Relaxed point defects in BeCN2 (I-4m2)

Each is one defect in a periodic cell, named by the atoms that it adds and removes. Nearby atoms may have rearranged, and its site needn't be the most stable one. Unless it was free, the lattice is the bulk crystal's, which may come from another functional.

One interstitial P atom (Be20C20N40P, atomic moments summing to 0.6 μB), loosely relaxed in r2SCAN:
81
Lattice="2.9701 2.9701 8.5706 7.4253 -4.4552 4.2853 5.9402 8.9103 0" pbc="T T T"
N 5.774 7.299 0.798
N 2.922 1.25 0.893
N 3.019 4.086 0.927
C 2.989 1.385 2.104
C 5.986 4.406 2.128
C 8.877 7.392 2.108
C 5.985 1.49 2.181
C 5.501 7.207 2.177
N 3.039 1.566 3.312
N 5.98 4.457 3.348
N 5.902 7.424 3.344
N 8.925 7.519 3.32
N 5.956 -1.401 3.41
N 9.103 1.399 3.438
N 6.074 1.534 3.401
N 8.933 4.554 3.402
Be 10.61 0.962 4.157
Be 1.522 1.525 4.229
Be 4.524 1.618 4.247
Be 7.393 7.46 4.174
Be 7.433 -1.518 4.306
Be 4.443 -1.261 4.269
Be 7.548 1.47 4.325
Be 4.475 4.511 4.257
Be 7.453 4.464 4.299
Be 10.372 4.811 4.346
N 7.449 8.955 5.076
N 7.403 -3.048 5.197
N 7.494 -0.031 5.231
N 4.477 0.205 5.178
N 7.519 2.969 5.221
N 4.497 3.063 5.171
N 7.412 5.982 5.171
N 10.353 6.317 5.266
P 11.512 2.43 5.466
N 10.546 3.757 5.593
C 7.524 8.792 6.276
C 10.413 -0.192 6.421
C 4.526 0.086 6.389
C 7.441 2.911 6.446
C 4.439 2.98 6.386
C 7.419 5.88 6.389
C 13.357 5.882 6.42
C 7.477 -0.048 6.453
C 10.402 6.188 6.478
C 9.978 3.65 6.792
N 7.584 8.565 7.477
N 10.405 0.032 7.622
N 4.394 2.872 7.603
N 7.422 5.755 7.608
N 13.379 5.935 7.641
N 10.495 8.823 7.598
N 7.464 -0.07 7.674
N 7.356 2.827 7.662
N 10.43 5.97 7.683
N 10.287 2.992 7.828
Be 5.872 2.797 8.534
Be 5.94 5.662 8.538
Be 9.033 8.725 8.454
Be 8.887 11.838 8.531
Be 8.934 -0.011 8.581
Be 11.834 2.951 8.602
Be 8.899 5.837 8.562
Be 11.915 5.915 8.604
Be 11.922 8.81 8.57
Be 8.833 2.9 8.656
N 8.963 -1.509 9.49
N 5.844 1.348 9.463
N 8.846 1.405 9.547
N 11.871 1.479 9.501
N 8.827 4.416 9.539
N 8.946 7.339 9.475
N 11.925 7.365 9.533
N 11.903 4.453 9.562
C 11.865 1.426 10.719
C 14.834 7.431 10.708
C 8.894 1.471 10.763
C 11.997 4.424 10.778
C 11.917 7.434 10.753
N 11.87 1.365 11.941
N 14.792 7.492 11.932

One interstitial Fe atom (Be20C20FeN40, charge +2, atomic moments summing to 3.8 μB), loosely relaxed in r2SCAN:
81
Lattice="2.9701 2.9701 8.5706 7.4253 -4.4552 4.2853 5.9402 8.9103 0" pbc="T T T"
Fe 4.59 5.935 0.577
N 2.982 1.492 0.904
N 6.103 7.34 0.941
C 3.036 -1.515 2.13
C 2.922 1.497 2.124
C 5.812 1.485 2.155
C 6.035 4.44 2.206
C 6.027 7.399 2.191
N 2.875 1.511 3.343
N 8.47 1.464 3.295
N 8.937 7.369 3.349
N 5.945 -1.526 3.376
N 5.72 1.469 3.37
N 6 4.409 3.407
N 8.958 4.401 3.388
N 5.958 7.414 3.391
Be 9.833 1.463 4.181
Be 7.412 -1.511 4.293
Be 4.3 1.471 4.287
Be 7.141 1.458 4.313
Be 10.444 4.434 4.282
Be 7.519 7.385 4.3
Be 10.406 7.379 4.278
Be 4.481 4.428 4.357
Be 7.509 4.414 4.36
N 7.426 8.898 5.101
N 7.448 -3.011 5.203
N 4.367 -0.042 5.189
N 7.328 -0.032 5.217
N 10.331 0.038 5.201
N 4.416 2.949 5.222
N 7.363 2.935 5.233
N 10.357 2.89 5.2
N 7.467 5.919 5.233
N 10.425 5.89 5.212
C 7.077 8.894 6.265
C 4.565 -0.028 6.386
C 7.494 -0.019 6.427
C 10.396 0.009 6.442
C 4.465 2.947 6.443
C 10.36 2.938 6.444
C 10.405 5.922 6.433
C 13.352 5.927 6.424
C 7.416 2.957 6.457
C 7.456 5.959 6.456
N 7.627 -0.003 7.641
N 10.484 -0.012 7.649
N 13.328 5.963 7.646
N 10.719 8.901 7.591
N 4.503 2.948 7.665
N 7.462 2.986 7.675
N 10.403 2.981 7.652
N 7.447 6.002 7.681
N 10.392 5.961 7.658
Be 8.869 -2.938 8.536
Be 3.038 2.985 8.547
Be 6.219 0.002 8.555
Be 9.003 0.001 8.618
Be 5.981 2.977 8.575
Be 8.903 2.974 8.616
Be 11.877 2.964 8.617
Be 5.934 5.923 8.558
Be 8.938 5.904 8.551
Be 11.879 5.962 8.558
Be 9.761 8.886 8.842
N 8.933 -1.491 9.526
N 6.035 1.469 9.476
N 8.983 1.491 9.502
N 11.913 1.476 9.493
N 8.907 4.472 9.508
N 11.852 4.459 9.463
N 9.034 7.48 9.524
N 11.932 7.451 9.511
C 8.947 1.471 10.726
C 11.9 1.485 10.72
C 11.617 4.448 10.658
C 11.938 7.413 10.737
C 14.897 7.377 10.745
N 14.151 4.434 11.711
N 11.883 1.493 11.941
N 14.913 7.331 11.972

One interstitial Fe atom (Be20C20FeN40, charge +4, atomic moments summing to 3.8 μB), loosely relaxed in r2SCAN:
81
Lattice="2.9701 2.9701 8.5706 7.4253 -4.4552 4.2853 5.9402 8.9103 0" pbc="T T T"
N 3.048 1.473 0.905
N 6.133 7.391 0.937
C 3.039 -1.5 2.144
C 2.961 1.475 2.126
C 5.852 1.488 2.141
C 5.882 4.445 2.166
C 6.038 7.407 2.195
N 2.893 1.477 3.342
N 5.941 -1.536 3.393
N 5.772 1.471 3.353
N 8.619 1.463 3.351
N 5.806 4.446 3.373
N 8.713 4.439 3.358
N 5.967 7.411 3.387
N 8.935 7.38 3.364
Be 7.419 -1.453 4.315
Be 9.984 1.289 4.259
Be 4.343 1.468 4.291
Be 7.197 1.477 4.303
Fe 11.866 2.973 4.285
Be 4.377 4.45 4.324
Be 7.228 4.409 4.308
Be 7.518 7.356 4.297
Be 10.391 7.425 4.297
Be 9.759 4.565 4.56
N 7.528 -2.94 5.218
N 4.386 -0.018 5.21
N 7.326 -0.001 5.202
N 10.286 -0.035 5.228
N 4.375 2.947 5.199
N 7.278 2.952 5.214
N 10.168 3.004 5.235
N 7.38 5.897 5.213
N 10.309 5.936 5.238
N 7.427 8.872 5.156
C 7.184 8.882 6.338
C 7.447 -2.96 6.44
C 4.499 -0.009 6.421
C 7.431 0.012 6.418
C 4.569 2.965 6.403
C 7.432 2.965 6.43
C 7.408 5.938 6.444
C 10.344 -0.006 6.452
C 10.334 2.984 6.49
C 10.382 5.953 6.472
N 7.514 0.033 7.634
N 4.712 3.001 7.616
N 7.562 2.986 7.64
N 6.961 8.904 7.551
N 10.565 8.912 7.638
N 10.384 0.034 7.666
N 10.467 2.973 7.673
N 13.335 5.929 7.655
N 7.436 5.994 7.66
N 10.42 5.959 7.682
Be 8.879 -2.969 8.507
Be 3.351 3.173 8.526
Be 6.109 0.023 8.561
Be 8.921 0.073 8.552
Be 6.117 2.97 8.574
Be 8.916 2.986 8.644
Be 5.94 5.917 8.602
Be 8.919 5.94 8.602
Be 11.9 5.95 8.606
Be 11.909 2.969 8.672
Be 9.508 8.796 8.821
N 8.889 -1.472 9.438
N 6.053 1.487 9.493
N 8.96 1.504 9.519
N 11.878 1.482 9.509
N 8.923 4.471 9.487
N 11.878 4.46 9.498
N 8.971 7.426 9.51
N 11.94 7.451 9.501
C 9.121 -1.464 10.62
C 8.934 1.476 10.745
C 11.882 1.486 10.739
C 11.711 4.45 10.71
C 11.821 7.435 10.715
N 15.28 7.447 11.835
N 11.883 1.491 11.954

One interstitial Fe atom (Be20C20FeN40), loosely relaxed in r2SCAN:
81
Lattice="2.9701 2.9701 8.5706 7.4253 -4.4552 4.2853 5.9402 8.9103 0" pbc="T T T"
Be 5.926 8.878 0.008
N 2.968 1.543 0.929
N 5.955 7.331 0.909
Fe 4.382 5.948 0.976
C 2.985 -1.477 2.135
C 5.852 1.521 2.121
C 2.923 1.53 2.151
C 5.862 4.587 2.175
C 5.822 7.271 2.161
N 5.915 -1.518 3.331
N 5.787 1.488 3.342
N 8.649 1.463 3.3
N 2.889 1.506 3.371
N 5.961 4.443 3.389
N 8.906 4.422 3.37
N 5.922 7.419 3.377
N 8.884 7.399 3.355
Be 7.376 -1.51 4.285
Be 4.348 1.492 4.277
Be 7.208 1.468 4.271
Be 7.429 4.434 4.293
Be 10.38 4.386 4.293
Be 4.486 4.475 4.343
Be 7.397 7.44 4.274
Be 10.371 7.377 4.252
Be 9.757 1.481 4.45
N 7.365 8.912 5.149
N 7.388 -3.012 5.199
N 4.409 -0.037 5.162
N 7.339 -0.013 5.209
N 10.316 0.125 5.206
N 7.384 2.931 5.204
N 10.317 2.852 5.17
N 4.443 2.952 5.241
N 7.426 5.926 5.218
N 10.378 5.88 5.2
C 4.602 -0.01 6.364
C 7.49 0.002 6.425
C 10.64 2.714 6.425
C 7.423 2.971 6.428
C 10.362 5.924 6.421
C 13.326 5.928 6.421
C 7.4 5.964 6.44
C 7.601 8.913 6.359
C 10.677 0.286 6.451
C 4.45 2.957 6.463
N 7.858 8.916 7.536
N 7.594 0.018 7.64
N 7.451 3.023 7.648
N 10.46 3.003 7.627
N 10.355 5.997 7.643
N 13.319 5.976 7.641
N 10.694 8.938 7.577
N 10.522 -0.004 7.657
N 4.457 2.968 7.687
N 7.384 6.011 7.666
Be 9.273 8.924 8.442
Be 9.056 -0.016 8.54
Be 8.979 3.033 8.519
Be 11.852 5.983 8.547
Be 6.129 0.033 8.567
Be 11.88 2.945 8.591
Be 5.964 3.018 8.583
Be 14.788 5.948 8.57
Be 5.908 6.015 8.604
Be 8.88 6 8.557
N 11.861 4.486 9.448
N 8.929 -1.477 9.513
N 6.015 1.52 9.483
N 8.99 1.524 9.455
N 8.906 4.517 9.474
N 8.917 7.527 9.49
N 11.912 7.458 9.495
N 11.922 1.495 9.556
C 8.932 1.494 10.675
C 11.747 4.467 10.656
C 11.89 7.429 10.718
C 14.85 7.407 10.734
C 11.883 1.497 10.775
N 11.849 1.501 11.998
N 14.838 7.37 11.959

One interstitial Fe atom (Be20C20FeN40, charge -2, atomic moments summing to 1.9 μB), loosely relaxed in r2SCAN:
81
Lattice="2.9701 2.9701 8.5706 7.4253 -4.4552 4.2853 5.9402 8.9103 0" pbc="T T T"
Be 5.985 8.823 0.079
N 2.99 1.52 0.944
N 6.11 7.357 0.927
Fe 4.466 5.943 1.275
C 2.99 -1.48 2.112
C 5.893 1.516 2.13
C 2.951 1.507 2.165
C 5.709 4.727 2.164
C 5.71 7.148 2.165
N 5.927 -1.55 3.333
N 8.72 1.442 3.317
N 8.885 4.411 3.343
N 8.887 7.398 3.332
N 5.845 1.449 3.352
N 2.928 1.483 3.386
N 5.92 4.397 3.375
N 5.92 7.474 3.377
Be 7.349 4.407 4.236
Be 10.37 7.351 4.234
Be 7.347 7.464 4.244
Be 7.391 -1.537 4.286
Be 7.295 1.446 4.275
Be 4.398 1.474 4.272
Be 10.057 1.458 4.303
Be 10.34 4.344 4.345
Be 4.485 4.464 4.301
N 4.421 -0.067 5.137
N 7.405 -3.019 5.23
N 7.332 -0.045 5.205
N 10.248 0.054 5.245
N 4.444 2.907 5.243
N 7.361 2.91 5.195
N 10.236 2.885 5.207
N 7.404 5.918 5.216
N 10.364 5.884 5.188
N 7.417 8.918 5.202
C 4.544 -0.025 6.348
C 7.465 -0.015 6.42
C 10.645 2.696 6.444
C 7.424 2.964 6.413
C 10.386 5.929 6.411
C 7.408 5.958 6.441
C 7.416 8.911 6.44
C 10.665 0.273 6.475
C 4.467 2.94 6.462
C 13.363 5.925 6.452
N 7.549 0.015 7.639
N 7.46 3.033 7.635
N 10.408 6.003 7.629
N 10.596 8.945 7.563
N 10.473 -0.052 7.692
N 4.491 2.988 7.685
N 10.444 3.041 7.654
N 7.414 6.016 7.669
N 13.369 5.986 7.671
N 7.415 8.907 7.651
Be 9.044 -0.034 8.535
Be 9 3.064 8.49
Be 6.085 0.038 8.556
Be 5.987 3.025 8.571
Be 11.893 2.958 8.557
Be 14.833 5.942 8.612
Be 5.905 6.032 8.642
Be 11.881 5.986 8.552
Be 8.932 6.055 8.606
Be 9.265 8.919 8.579
N 6.031 1.519 9.461
N 8.966 1.529 9.457
N 8.924 4.53 9.485
N 11.877 4.516 9.46
N 9.072 7.5 9.493
N 11.939 7.474 9.47
N 8.93 -1.486 9.551
N 11.899 1.495 9.562
C 8.931 1.483 10.674
C 11.777 4.475 10.669
C 11.888 7.436 10.694
C 11.876 1.485 10.777
C 14.864 7.394 10.777
N 11.854 1.474 12.005
N 14.857 7.349 11.999

One interstitial Fe atom (Be20C20FeN40, charge -4), loosely relaxed in r2SCAN:
81
Lattice="2.9701 2.9701 8.5706 7.4253 -4.4552 4.2853 5.9402 8.9103 0" pbc="T T T"
Be 5.994 8.782 0.103
N 2.977 1.523 0.923
N 6.091 7.364 0.923
Fe 4.45 5.93 1.588
C 3.002 -1.484 2.099
C 2.969 1.501 2.142
C 5.912 1.513 2.154
C 5.657 4.752 2.194
C 5.657 7.117 2.175
N 5.939 -1.556 3.343
N 8.78 1.442 3.333
N 8.891 4.416 3.346
N 8.923 7.373 3.317
N 5.889 1.411 3.374
N 2.963 1.469 3.361
N 5.945 4.3 3.384
N 5.95 7.563 3.363
Be 4.473 4.439 4.24
Be 7.331 4.378 4.22
Be 10.386 7.331 4.244
Be 7.336 7.473 4.189
Be 7.412 -1.538 4.272
Be 4.425 1.442 4.272
Be 7.363 1.437 4.281
Be 10.216 1.465 4.303
Be 10.335 4.298 4.385
N 4.426 -0.089 5.138
N 7.453 8.933 5.1
N 7.422 -3.014 5.219
N 7.35 -0.056 5.208
N 4.448 2.851 5.246
N 7.378 2.887 5.216
N 10.247 2.894 5.232
N 7.42 5.921 5.203
N 10.376 5.879 5.198
N 10.248 0.042 5.253
C 7.437 8.917 6.33
C 7.427 -2.963 6.438
C 4.516 -0.036 6.356
C 7.444 -0.016 6.425
C 7.425 2.954 6.43
C 10.401 5.935 6.421
C 7.418 5.956 6.429
C 10.68 0.288 6.506
C 10.678 2.668 6.491
C 4.471 2.913 6.461
N 7.426 8.907 7.539
N 7.494 0.026 7.644
N 10.426 6.021 7.636
N 10.528 8.946 7.568
N 10.413 -0.144 7.708
N 4.494 2.995 7.682
N 7.447 3.037 7.652
N 10.406 3.139 7.679
N 7.414 6.005 7.657
N 13.37 6.031 7.655
Be 9.028 -0.061 8.525
Be 11.899 2.996 8.501
Be 9.007 3.109 8.484
Be 8.909 -2.949 8.573
Be 6.011 0.049 8.552
Be 5.973 3.033 8.566
Be 11.885 6.013 8.566
Be 5.9 6.084 8.646
Be 8.929 6.105 8.637
Be 9.057 8.918 8.563
N 6.011 1.53 9.449
N 8.938 1.521 9.467
N 11.893 1.488 9.524
N 8.907 4.553 9.51
N 11.896 4.565 9.477
N 9.043 7.497 9.498
N 11.925 7.504 9.476
N 8.91 -1.511 9.554
C 8.925 1.474 10.681
C 11.871 1.481 10.738
C 11.813 4.503 10.687
C 11.884 7.455 10.701
C 14.857 7.386 10.782
N 11.85 1.477 11.969
N 14.86 7.367 12.001

One interstitial Fe atom (Be20C20FeN40, charge -3, atomic moments summing to 0.9 μB), loosely relaxed in r2SCAN:
81
Lattice="2.9701 2.9701 8.5706 7.4253 -4.4552 4.2853 5.9402 8.9103 0" pbc="T T T"
Be 5.981 8.811 0.066
N 2.972 1.514 0.921
N 6.07 7.368 0.874
Fe 4.45 5.935 1.496
C 2.995 -1.488 2.104
C 2.967 1.503 2.14
C 5.679 7.146 2.124
C 5.912 1.524 2.166
C 5.672 4.765 2.236
N 5.94 -1.551 3.346
N 8.782 1.453 3.33
N 8.926 7.373 3.322
N 5.946 7.535 3.328
N 5.897 1.433 3.386
N 2.964 1.483 3.361
N 5.952 4.342 3.417
N 8.913 4.401 3.376
Be 10.39 7.332 4.249
Be 7.344 7.472 4.179
Be 7.412 -1.538 4.274
Be 7.366 1.442 4.294
Be 4.426 1.455 4.275
Be 10.209 1.455 4.265
Be 4.462 4.447 4.263
Be 7.357 4.387 4.251
Be 10.374 4.307 4.393
N 4.433 -0.08 5.141
N 7.445 8.931 5.1
N 7.424 -3.019 5.219
N 7.374 -0.056 5.214
N 10.271 0.031 5.203
N 4.444 2.883 5.232
N 7.413 2.898 5.225
N 7.423 5.937 5.202
N 10.379 5.876 5.223
N 10.302 2.863 5.256
C 7.426 8.913 6.327
C 4.518 -0.038 6.357
C 7.451 -0.02 6.432
C 10.667 0.265 6.45
C 4.467 2.93 6.449
C 7.442 2.955 6.442
C 10.384 5.933 6.447
C 13.363 5.94 6.439
C 7.421 5.965 6.426
C 10.668 2.663 6.529
N 7.411 8.896 7.539
N 10.527 8.925 7.573
N 10.42 -0.107 7.666
N 7.492 0.02 7.652
N 4.488 2.993 7.67
N 7.449 3.027 7.663
N 10.402 3.105 7.706
N 7.415 6.002 7.654
N 10.395 6.021 7.664
N 13.362 6.025 7.657
Be 9.027 -0.045 8.519
Be 11.911 2.992 8.521
Be 8.989 3.096 8.521
Be 9.076 8.92 8.525
Be 8.908 -2.949 8.567
Be 6.01 0.033 8.564
Be 5.966 3.022 8.564
Be 5.905 6.042 8.617
Be 11.877 6.008 8.569
Be 8.898 6.097 8.649
N 8.914 -1.502 9.54
N 5.986 1.522 9.453
N 8.935 1.52 9.47
N 11.895 1.498 9.521
N 11.899 4.545 9.472
N 8.898 4.556 9.521
N 8.992 7.526 9.531
N 11.906 7.486 9.504
C 8.924 1.475 10.686
C 11.87 1.485 10.736
C 11.814 4.494 10.683
C 11.888 7.438 10.729
C 14.852 7.389 10.766
N 11.849 1.472 11.965
N 14.853 7.365 11.987

One interstitial Fe atom (Be20C20FeN40, charge -1, atomic moments summing to 1.1 μB), loosely relaxed in r2SCAN:
81
Lattice="2.9701 2.9701 8.5706 7.4253 -4.4552 4.2853 5.9402 8.9103 0" pbc="T T T"
Be 6.002 8.863 0.052
N 2.971 1.508 0.941
N 6.15 7.399 0.911
Fe 4.447 5.939 1.128
C 2.992 -1.493 2.129
C 5.845 1.529 2.123
C 5.743 7.204 2.123
C 2.913 1.501 2.161
C 5.813 4.662 2.186
N 5.884 -1.539 3.338
N 8.647 1.443 3.326
N 5.776 1.472 3.344
N 8.857 7.38 3.348
N 2.873 1.484 3.382
N 5.97 4.428 3.395
N 8.925 4.396 3.378
N 5.889 7.434 3.355
Be 7.334 7.45 4.243
Be 7.349 -1.518 4.296
Be 4.337 1.474 4.281
Be 7.2 1.457 4.277
Be 10.403 4.346 4.316
Be 7.416 4.427 4.284
Be 4.503 4.473 4.322
Be 10.338 7.356 4.254
Be 9.768 1.417 4.493
N 7.389 -3 5.221
N 4.38 -0.059 5.165
N 7.283 -0.02 5.214
N 10.189 0.03 5.231
N 10.316 2.816 5.195
N 4.446 2.929 5.234
N 7.38 2.921 5.205
N 7.411 5.921 5.224
N 10.371 5.859 5.213
N 7.341 8.906 5.182
C 4.603 -0.022 6.363
C 7.482 -0.008 6.423
C 10.699 0.262 6.429
C 7.437 2.967 6.427
C 10.354 5.921 6.434
C 13.324 5.932 6.443
C 7.379 5.966 6.447
C 7.596 8.908 6.391
C 10.658 2.707 6.456
C 4.48 2.953 6.455
N 7.62 0.004 7.635
N 7.476 3.027 7.646
N 7.864 8.925 7.567
N 10.722 8.943 7.57
N 10.543 -0.023 7.655
N 4.51 2.991 7.677
N 10.456 3.014 7.654
N 7.355 6.02 7.674
N 10.347 6.013 7.655
N 13.312 5.978 7.663
Be 9.095 -0.03 8.524
Be 8.995 3.042 8.522
Be 9.299 8.989 8.481
Be 6.154 0.027 8.566
Be 11.901 2.939 8.579
Be 5.996 3.006 8.586
Be 14.78 5.938 8.599
Be 5.851 6.003 8.637
Be 8.86 6.044 8.572
Be 11.846 5.974 8.564
N 8.94 -1.479 9.536
N 6.072 1.507 9.481
N 9.009 1.525 9.465
N 8.902 4.541 9.477
N 11.856 4.49 9.474
N 11.918 7.458 9.503
N 8.971 7.557 9.498
N 11.923 1.488 9.561
C 8.924 1.485 10.683
C 11.743 4.46 10.682
C 11.903 7.419 10.727
C 11.857 1.483 10.777
C 14.874 7.402 10.76
N 11.804 1.478 11.999
N 14.873 7.359 11.984

One interstitial Fe atom (Be20C20FeN40, charge +1, atomic moments summing to 3 μB), loosely relaxed in r2SCAN:
81
Lattice="2.9701 2.9701 8.5706 7.4253 -4.4552 4.2853 5.9402 8.9103 0" pbc="T T T"
N 2.983 1.487 0.906
N 6.093 7.359 0.908
Fe 4.511 5.975 1.138
C 2.994 -1.506 2.119
C 2.941 1.487 2.128
C 5.872 1.494 2.138
C 5.954 4.498 2.159
C 5.903 7.317 2.157
N 2.913 1.493 3.349
N 8.668 1.459 3.321
N 8.904 7.389 3.34
N 5.942 -1.526 3.367
N 5.824 1.47 3.357
N 5.953 4.412 3.376
N 8.929 4.418 3.362
N 5.923 7.426 3.38
Be 10.085 1.468 4.149
Be 7.413 -1.515 4.292
Be 4.37 1.477 4.261
Be 7.267 1.459 4.29
Be 4.479 4.429 4.339
Be 7.457 4.417 4.306
Be 10.407 4.436 4.271
Be 7.449 7.426 4.29
Be 10.384 7.38 4.251
N 4.41 -0.036 5.144
N 7.439 -3.009 5.208
N 7.364 -0.03 5.211
N 10.34 0.018 5.224
N 4.439 2.939 5.21
N 7.386 2.938 5.211
N 10.322 2.916 5.215
N 7.432 5.915 5.203
N 10.394 5.901 5.19
N 7.432 8.896 5.171
C 4.545 -0.024 6.348
C 7.473 -0.02 6.428
C 4.463 2.948 6.432
C 7.419 2.956 6.434
C 7.437 5.942 6.427
C 10.401 5.92 6.412
C 13.368 5.917 6.431
C 7.273 8.898 6.391
C 10.396 0.003 6.464
C 10.373 2.93 6.459
N 7.555 -0.008 7.647
N 10.405 5.944 7.635
N 7.108 8.905 7.591
N 10.62 8.905 7.565
N 10.44 -0.027 7.682
N 4.484 2.965 7.654
N 7.446 2.98 7.655
N 10.391 2.981 7.677
N 13.357 5.943 7.652
N 7.442 5.971 7.653
Be 8.936 5.929 8.539
Be 6.114 0 8.551
Be 8.96 -0.013 8.612
Be 3.017 2.966 8.563
Be 5.966 2.972 8.566
Be 8.896 2.98 8.595
Be 11.885 2.955 8.607
Be 5.946 5.921 8.555
Be 14.832 5.93 8.578
Be 11.889 5.952 8.55
Be 9.443 8.903 8.643
N 8.922 -1.496 9.527
N 6.003 1.474 9.467
N 8.939 1.492 9.493
N 11.893 1.466 9.505
N 8.902 4.481 9.487
N 11.867 4.459 9.463
N 11.923 7.436 9.486
N 9.032 7.469 9.479
C 8.927 1.474 10.716
C 11.888 1.473 10.729
C 11.739 4.447 10.673
C 11.912 7.415 10.709
C 14.875 7.392 10.749
N 11.885 1.482 11.951
N 14.884 7.37 11.975

One interstitial Fe atom (Be20C20FeN40, charge +3, atomic moments summing to 4.6 μB), loosely relaxed in r2SCAN:
81
Lattice="2.9701 2.9701 8.5706 7.4253 -4.4552 4.2853 5.9402 8.9103 0" pbc="T T T"
Fe 4.656 5.992 0.489
N 2.982 1.547 0.908
N 6.2 7.182 0.948
C 3.056 -1.455 2.11
C 2.902 1.54 2.126
C 5.805 1.458 2.161
C 5.961 4.372 2.198
C 6.057 7.326 2.186
N 2.84 1.543 3.346
N 8.51 1.457 3.307
N 8.935 7.358 3.325
N 5.942 -1.566 3.389
N 5.724 1.446 3.377
N 6.011 4.399 3.394
N 9.029 4.368 3.375
N 5.933 7.434 3.378
Be 9.856 1.438 4.211
Be 7.404 -1.549 4.304
Be 7.15 1.43 4.315
Be 4.282 1.474 4.285
Be 10.512 4.421 4.303
Be 7.518 7.364 4.254
Be 10.401 7.374 4.276
Be 4.473 4.445 4.385
Be 7.509 4.386 4.372
N 7.388 8.904 5.047
N 7.462 -3.073 5.238
N 7.328 -0.064 5.222
N 4.319 -0.044 5.18
N 10.375 0.087 5.203
N 10.468 2.842 5.213
N 7.387 2.914 5.224
N 4.408 2.958 5.221
N 7.472 5.908 5.187
N 10.427 5.867 5.215
C 7.08 8.888 6.216
C 4.533 -0.02 6.378
C 7.502 -0.022 6.428
C 10.416 0.042 6.448
C 4.482 2.96 6.442
C 7.443 2.956 6.449
C 7.427 5.942 6.412
C 10.366 5.916 6.433
C 10.41 2.919 6.462
C 13.312 5.924 6.452
N 6.784 8.866 7.398
N 7.638 0.035 7.642
N 7.393 5.981 7.633
N 10.707 8.923 7.574
N 10.489 0.007 7.652
N 4.541 2.966 7.662
N 7.489 3.01 7.664
N 10.408 2.995 7.662
N 10.318 5.973 7.657
N 13.249 6.042 7.672
Be 8.82 -2.883 8.51
Be 6.23 0.175 8.49
Be 8.853 5.849 8.536
Be 5.917 5.944 8.55
Be 11.786 6.011 8.542
Be 9 0.014 8.631
Be 3.106 2.947 8.552
Be 8.898 2.961 8.637
Be 11.885 3.005 8.638
Be 6.01 3.052 8.569
Be 10.137 8.492 9.012
N 8.996 1.486 9.517
N 11.924 1.507 9.502
N 6.079 1.574 9.461
N 8.883 4.446 9.512
N 11.831 4.531 9.466
N 8.882 7.387 9.511
N 11.654 7.641 9.535
N 8.874 -1.479 9.555
C 8.953 1.453 10.74
C 11.888 1.503 10.73
C 11.625 4.485 10.667
C 14.905 7.358 10.77
C 11.866 7.504 10.757
N 11.861 1.498 11.95
N 14.969 7.273 11.996
